Relaxed crystal structures

Mo6ZnGa3N2 (R32), relaxed in r2SCAN:
{"group": "R32", "cell": {"a": 9.621, "c": 11.79}, "sites": [["Mo", "18f", 0.8725, 0.8028, 0.8897], ["Mo", "9d", 0.417, 0, 0], ["Mo", "9e", 0.8284, 0, 0.5], ["Zn", "6c", 0, 0, 0.3071], ["Ga", "18f", 0.1247, 0.7407, 0.9355], ["N", "3a", 0, 0, 0], ["N", "9e", 0.2528, 0, 0.5]]}

Mo6Zn3GaN2 (R32), relaxed in r2SCAN:
{"group": "R32", "cell": {"a": 9.592, "c": 11.74}, "sites": [["Mo", "18f", 0.8622, 0.8072, 0.8859], ["Mo", "9d", 0.4202, 0, 0], ["Mo", "9e", 0.8315, 0, 0.5], ["Ga", "6c", 0, 0, 0.3042], ["Zn", "18f", 0.1179, 0.7418, 0.9351], ["N", "3a", 0, 0, 0], ["N", "9e", 0.2505, 0, 0.5]]}

Mo6NiZn3N2 (R32), relaxed in r2SCAN:
{"group": "R32", "cell": {"a": 9.54, "c": 11.613}, "sites": [["Mo", "18f", 0.8603, 0.8072, 0.8861], ["Mo", "9d", 0.4201, 0, 0], ["Mo", "9e", 0.8342, 0, 0.5], ["Ni", "6c", 0, 0, 0.3084], ["Zn", "18f", 0.1233, 0.7382, 0.9358], ["N", "3a", 0, 0, 0], ["N", "9e", 0.2494, 0, 0.5]]}

Mo6CuZn3N2 (R32), relaxed in r2SCAN:
{"group": "R32", "cell": {"a": 9.555, "c": 11.662}, "sites": [["Mo", "18f", 0.8604, 0.8068, 0.8868], ["Mo", "9d", 0.4196, 0, 0], ["Mo", "9e", 0.8318, 0, 0.5], ["Cu", "6c", 0, 0, 0.3074], ["Zn", "18f", 0.1224, 0.7387, 0.9355], ["N", "3a", 0, 0, 0], ["N", "9e", 0.2488, 0, 0.5]]}

Mo6PtZn3N2 (R32), relaxed in r2SCAN:
{"group": "R32", "cell": {"a": 9.617, "c": 11.727}, "sites": [["Mo", "18f", 0.8617, 0.8019, 0.8904], ["Mo", "9d", 0.4187, 0, 0], ["Mo", "9e", 0.8311, 0, 0.5], ["Pt", "6c", 0, 0, 0.3066], ["Zn", "18f", 0.1181, 0.7403, 0.934], ["N", "3a", 0, 0, 0], ["N", "9e", 0.2486, 0, 0.5]]}

Mo6Ru3PtN2 (R32), relaxed in r2SCAN:
{"group": "R32", "cell": {"a": 9.599, "c": 11.868}, "sites": [["Mo", "18f", 0.8622, 0.8067, 0.8865], ["Mo", "9d", 0.4206, 0, 0], ["Mo", "9e", 0.8274, 0, 0.5], ["Pt", "6c", 0, 0, 0.312], ["Ru", "18f", 0.1196, 0.75, 0.9362], ["N", "3a", 0, 0, 0], ["N", "9e", 0.2485, 0, 0.5]]}

Mo6Ru3PtN2 (P-6m2), relaxed in r2SCAN:
{"group": "P-6m2", "cell": {"a": 2.805, "c": 23.258}, "sites": [["Pt", "1c", "1/3", "2/3", 0], ["Mo", "2g", 0, 0, 0.0966], ["N", "2h", "1/3", "2/3", 0.1569], ["Mo", "2g", 0, 0, 0.2183], ["Ru", "2h", "1/3", "2/3", 0.3097], ["Mo", "2g", 0, 0, 0.4061], ["Ru", "1d", "1/3", "2/3", 0.5]]}

Mo6Zn3GeN2 (R32), relaxed in r2SCAN:
{"group": "R32", "cell": {"a": 9.618, "c": 11.697}, "sites": [["Mo", "18f", 0.8574, 0.809, 0.8838], ["Mo", "9d", 0.4237, 0, 0], ["Mo", "9e", 0.8329, 0, 0.5], ["Ge", "6c", 0, 0, 0.3025], ["Zn", "18f", 0.1156, 0.7425, 0.9355], ["N", "3a", 0, 0, 0], ["N", "9e", 0.2498, 0, 0.5]]}

Mo6NiZn3N2 (P1), relaxed in r2SCAN:
{"group": "P1", "cell": {"a": 6.84, "b": 6.734, "c": 6.68, "alpha": 89.99, "beta": 90.06, "gamma": 89.8}, "sites": [["Ni", "1a", 0.125, 0.205, 0.455], ["Mo", "1a", 0.4764, 0.1192, 0.2206], ["Mo", "1a", 0.2401, 0.4473, 0.1481], ["Mo", "1a", 0.4026, 0.7895, 0.9683], ["Mo", "1a", 0.9984, 0.3573, 0.8045], ["Mo", "1a", 0.8349, 0.9596, 0.3699], ["Mo", "1a", 0.9019, 0.6941, 0.0453], ["Mo", "1a", 0.067, 0.8784, 0.7306], ["Mo", "1a", 0.7317, 0.03, 0.8873], ["Mo", "1a", 0.6619, 0.2906, 0.5627], ["Mo", "1a", 0.5862, 0.6189, 0.3074], ["Mo", "1a", 0.3239, 0.5328, 0.6317], ["Mo", "1a", 0.1067, 0.0692, 0.0827], ["Ni", "1a", 0.7212, 0.6731, 0.6941], ["Zn", "1a", 0.4771, 0.9109, 0.5848], ["Zn", "1a", 0.9623, 0.5682, 0.447], ["Zn", "1a", 0.6023, 0.4292, 0.9352], ["Zn", "1a", 0.8432, 0.323, 0.1908], ["Zn", "1a", 0.3595, 0.175, 0.8139], ["Zn", "1a", 0.2165, 0.8133, 0.3472], ["N", "1a", 0.4181, 0.3697, 0.3905], ["N", "1a", 0.1562, 0.6133, 0.889], ["N", "1a", 0.6497, 0.8675, 0.1344], ["N", "1a", 0.9041, 0.1179, 0.6253]]}

Mo6NiZn3N2 (P21), relaxed in r2SCAN:
{"group": "P2_1", "cell": {"a": 20.193, "b": 6.733, "c": 6.728, "beta": 89.91}, "sites": [["Mo", "2a", 0.0131, 0.6334, 0.0486], ["Mo", "2a", 0.0392, 0.2932, 0.3016], ["Mo", "2a", 0.0636, 0.0483, 0.6221], ["Mo", "2a", 0.0942, 0.9526, 0.1318], ["Mo", "2a", 0.119, 0.6951, 0.7893], ["Mo", "2a", 0.1459, 0.3768, 0.5486], ["Mo", "2a", 0.1787, 0.8763, 0.4599], ["Mo", "2a", 0.2033, 0.2102, 0.2022], ["Mo", "2a", 0.233, 0.4545, 0.8759], ["Mo", "2a", 0.262, 0.5398, 0.3778], ["Mo", "2a", 0.2884, 0.7927, 0.7076], ["Mo", "2a", 0.3164, 0.125, 0.9561], ["Mo", "2a", 0.3463, 0.6228, 0.0446], ["Mo", "2a", 0.3743, 0.2935, 0.2945], ["Mo", "2a", 0.4011, 0.0448, 0.6273], ["Mo", "2a", 0.4306, 0.956, 0.1227], ["Mo", "2a", 0.4578, 0.7041, 0.794], ["Mo", "2a", 0.4851, 0.3745, 0.544], ["Ni", "2a", 0.0227, 0.4347, 0.6833], ["Ni", "2a", 0.0597, 0.6846, 0.4345], ["Ni", "2a", 0.1046, 0.3192, 0.9329], ["Zn", "2a", 0.139, 0.5676, 0.1812], ["Zn", "2a", 0.1849, 0.0702, 0.8222], ["Zn", "2a", 0.2234, 0.8193, 0.0715], ["Zn", "2a", 0.2701, 0.179, 0.5708], ["Zn", "2a", 0.3079, 0.9289, 0.3205], ["Zn", "2a", 0.3547, 0.4296, 0.6801], ["Zn", "2a", 0.3921, 0.6801, 0.4303], ["Zn", "2a", 0.4392, 0.3192, 0.93], ["Zn", "2a", 0.4764, 0.5694, 0.1802], ["N", "2a", 0.0406, 0.8783, 0.8751], ["N", "2a", 0.1224, 0.1241, 0.377], ["N", "2a", 0.2047, 0.6228, 0.6253], ["N", "2a", 0.2896, 0.3726, 0.127], ["N", "2a", 0.3733, 0.8733, 0.8753], ["N", "2a", 0.458, 0.1232, 0.3749]]}

Mo6Ni3GaN2 (P21), relaxed in r2SCAN:
{"group": "P2_1", "cell": {"a": 20.03, "b": 6.651, "c": 6.654, "beta": 90.06}, "sites": [["Mo", "2a", 0.0141, 0.622, 0.0439], ["Mo", "2a", 0.046, 0.2973, 0.2875], ["Mo", "2a", 0.0682, 0.0368, 0.6172], ["Mo", "2a", 0.1053, 0.9494, 0.1213], ["Mo", "2a", 0.1327, 0.7081, 0.805], ["Mo", "2a", 0.1566, 0.371, 0.5464], ["Mo", "2a", 0.1899, 0.8795, 0.4528], ["Mo", "2a", 0.2147, 0.1955, 0.2068], ["Mo", "2a", 0.2399, 0.4527, 0.871], ["Mo", "2a", 0.2691, 0.5509, 0.371], ["Mo", "2a", 0.2965, 0.7963, 0.6974], ["Mo", "2a", 0.3194, 0.124, 0.9506], ["Mo", "2a", 0.3528, 0.6256, 0.0499], ["Mo", "2a", 0.3772, 0.3003, 0.2991], ["Mo", "2a", 0.4018, 0.0494, 0.625], ["Mo", "2a", 0.4343, 0.9502, 0.1254], ["Mo", "2a", 0.4592, 0.7015, 0.7994], ["Mo", "2a", 0.4838, 0.3751, 0.5494], ["Ga", "2a", 0.0232, 0.4265, 0.6814], ["Ga", "2a", 0.0683, 0.6754, 0.4227], ["Ga", "2a", 0.1136, 0.3166, 0.9359], ["Ni", "2a", 0.1477, 0.565, 0.1796], ["Ni", "2a", 0.1907, 0.0651, 0.8162], ["Ni", "2a", 0.2298, 0.8152, 0.0651], ["Ni", "2a", 0.2742, 0.1821, 0.5683], ["Ni", "2a", 0.3132, 0.9343, 0.3152], ["Ni", "2a", 0.3574, 0.4321, 0.6816], ["Ni", "2a", 0.3955, 0.6834, 0.4329], ["Ni", "2a", 0.4394, 0.3172, 0.9332], ["Ni", "2a", 0.4781, 0.5673, 0.1831], ["N", "2a", 0.044, 0.8718, 0.872], ["N", "2a", 0.1292, 0.1241, 0.3765], ["N", "2a", 0.2129, 0.626, 0.6248], ["N", "2a", 0.295, 0.3749, 0.1233], ["N", "2a", 0.3772, 0.876, 0.8759], ["N", "2a", 0.4589, 0.125, 0.3758]]}

Mo6Ni3GaN2 (C2), relaxed in r2SCAN:
{"group": "C2", "cell": {"a": 9.404, "b": 9.41, "c": 20.034, "beta": 90.09}, "sites": [["Mo", "2a", 0, 0.578, 0], ["Mo", "4c", 0.79, 0.0481, 0.028], ["Mo", "4c", 0.0902, 0.8341, 0.0566], ["Mo", "4c", 0.0459, 0.1166, 0.0896], ["Mo", "4c", 0.0816, 0.4129, 0.1115], ["Mo", "4c", 0.2837, 0.7147, 0.1477], ["Mo", "4c", 0.0044, 0.67, 0.1734], ["Mo", "4c", 0.7085, 0.7088, 0.1978], ["Mo", "4c", 0.9122, 0.4128, 0.2277], ["Mo", "4c", 0.9517, 0.1316, 0.2565], ["Mo", "4c", 0.9124, 0.8333, 0.281], ["Mo", "4c", 0.2115, 0.0342, 0.3108], ["Mo", "4c", -0.0022, 0.5737, 0.337], ["Mo", "4c", 0.7873, 0.0371, 0.3604], ["Mo", "4c", 0.0876, 0.836, 0.3935], ["Mo", "4c", 0.0498, 0.1232, 0.4182], ["Mo", "4c", 0.0868, 0.4114, 0.4427], ["Mo", "4c", 0.2877, 0.7112, 0.475], ["Mo", "2b", 0, 0.6727, 0.5], ["Ga", "4c", 0.3725, 0.826, 0.0237], ["Ga", "4c", 0.3061, 0.2411, 0.0684], ["Ni", "4c", 0.3058, -0.0007, 0.1057], ["Ga", "4c", 0.8751, 0.934, 0.1553], ["Ni", "4c", 0.1242, 0.9326, 0.1874], ["Ni", "4c", 0.6909, -0.0003, 0.2331], ["Ni", "4c", 0.6898, 0.25, 0.2713], ["Ni", "4c", 0.6255, 0.8167, 0.3159], ["Ni", "4c", 0.3751, 0.815, 0.3542], ["Ni", "4c", 0.3076, 0.2481, 0.3987], ["Ni", "4c", 0.3082, -0.0019, 0.4368], ["Ni", "4c", 0.875, 0.9317, 0.4807], ["N", "2a", 0, 0.0036, 0], ["N", "4c", 0.122, 0.6235, 0.0869], ["N", "4c", -0.0014, 0.2491, 0.1704], ["N", "4c", 0.8739, 0.6235, 0.2539], ["N", "4c", -0.0008, -0.0017, 0.336], ["N", "4c", 0.1253, 0.6234, 0.418], ["N", "2b", 0, 0.2489, 0.5]]}

Mo6Ni3GaN2 (R32), relaxed in r2SCAN:
{"group": "R32", "cell": {"a": 9.383, "c": 11.614}, "sites": [["Mo", "18f", 0.8639, 0.8066, 0.8876], ["Mo", "9d", 0.42, 0, 0], ["Mo", "9e", 0.8229, 0, 0.5], ["Ga", "6c", 0, 0, 0.3042], ["Ni", "18f", 0.1218, 0.7421, 0.9353], ["N", "3a", 0, 0, 0], ["N", "9e", 0.2504, 0, 0.5]]}

Mo6Ni3GeN2 (C2), relaxed in r2SCAN:
{"group": "C2", "cell": {"a": 9.381, "b": 9.404, "c": 20.184, "beta": 90.08}, "sites": [["Mo", "2a", 0, 0.578, 0], ["Mo", "4c", 0.7934, 0.0861, 0.0251], ["Mo", "4c", 0.095, 0.8472, 0.0516], ["Mo", "4c", 0.0392, 0.1293, 0.093], ["Mo", "4c", 0.0875, 0.4288, 0.1129], ["Mo", "4c", 0.2801, 0.729, 0.152], ["Mo", "4c", 0.0011, 0.6893, 0.1727], ["Mo", "4c", 0.7084, 0.7277, 0.1993], ["Mo", "4c", 0.9121, 0.4315, 0.2282], ["Mo", "4c", 0.9519, 0.1511, 0.2584], ["Mo", "4c", 0.9116, 0.8521, 0.2832], ["Mo", "4c", 0.2116, 0.0524, 0.3114], ["Mo", "4c", 0.9971, 0.5926, 0.3379], ["Mo", "4c", 0.7871, 0.0555, 0.3616], ["Mo", "4c", 0.0878, 0.8545, 0.3941], ["Mo", "4c", 0.05, 0.1418, 0.4188], ["Mo", "4c", 0.0867, 0.4299, 0.4431], ["Mo", "4c", 0.2876, 0.7296, 0.4751], ["Mo", "2b", 0, 0.6914, 0.5], ["Ge", "4c", 0.372, 0.8492, 0.0324], ["Ge", "4c", 0.3079, 0.2557, 0.07], ["Ni", "4c", 0.3051, 1.0206, 0.1091], ["Ge", "4c", 0.8741, 0.9551, 0.1605], ["Ni", "4c", 0.1224, 0.949, 0.189], ["Ni", "4c", 0.6887, 1.0194, 0.2346], ["Ni", "4c", 0.6885, 0.2691, 0.273], ["Ni", "4c", 0.6258, 0.8358, 0.3167], ["Ni", "4c", 0.375, 0.8337, 0.3547], ["Ni", "4c", 0.3075, 0.2667, 0.3993], ["Ni", "4c", 0.3083, 1.0167, 0.437], ["Ni", "4c", 0.8749, 0.9504, 0.4808], ["N", "2a", 0, 0.0234, 0], ["N", "4c", 0.1206, 0.64, 0.0864], ["N", "4c", 0.9985, 0.2675, 0.1719], ["N", "4c", 0.875, 0.6429, 0.2548], ["N", "4c", 0.9995, 1.0175, 0.3372], ["N", "4c", 0.1246, 0.6419, 0.4185], ["N", "2b", 0, 0.2674, 0.5]]}

Mo6Ni3GaN2 (P21), relaxed in r2SCAN:
{"group": "P2_1", "cell": {"a": 6.659, "b": 6.66, "c": 6.653, "beta": 89.65}, "sites": [["Mo", "2a", 0.0441, 0, 0.4462], ["Mo", "2a", 0.121, 0.6691, 0.1959], ["Mo", "2a", 0.1982, 0.4147, 0.8775], ["Mo", "2a", 0.2918, 0.3216, 0.3691], ["Mo", "2a", 0.373, 0.074, 0.7114], ["Mo", "2a", 0.4515, 0.7526, 0.9584], ["Ga", "2a", 0.3235, 0.6917, 0.5692], ["Ni", "2a", 0.0678, 0.8058, 0.8148], ["Ni", "2a", 0.1824, 0.0558, 0.0677], ["Ni", "2a", 0.4312, 0.9403, 0.3188], ["N", "2a", 0.1252, 0.2428, 0.6244], ["N", "2a", 0.3723, 0.4968, 0.1215]]}
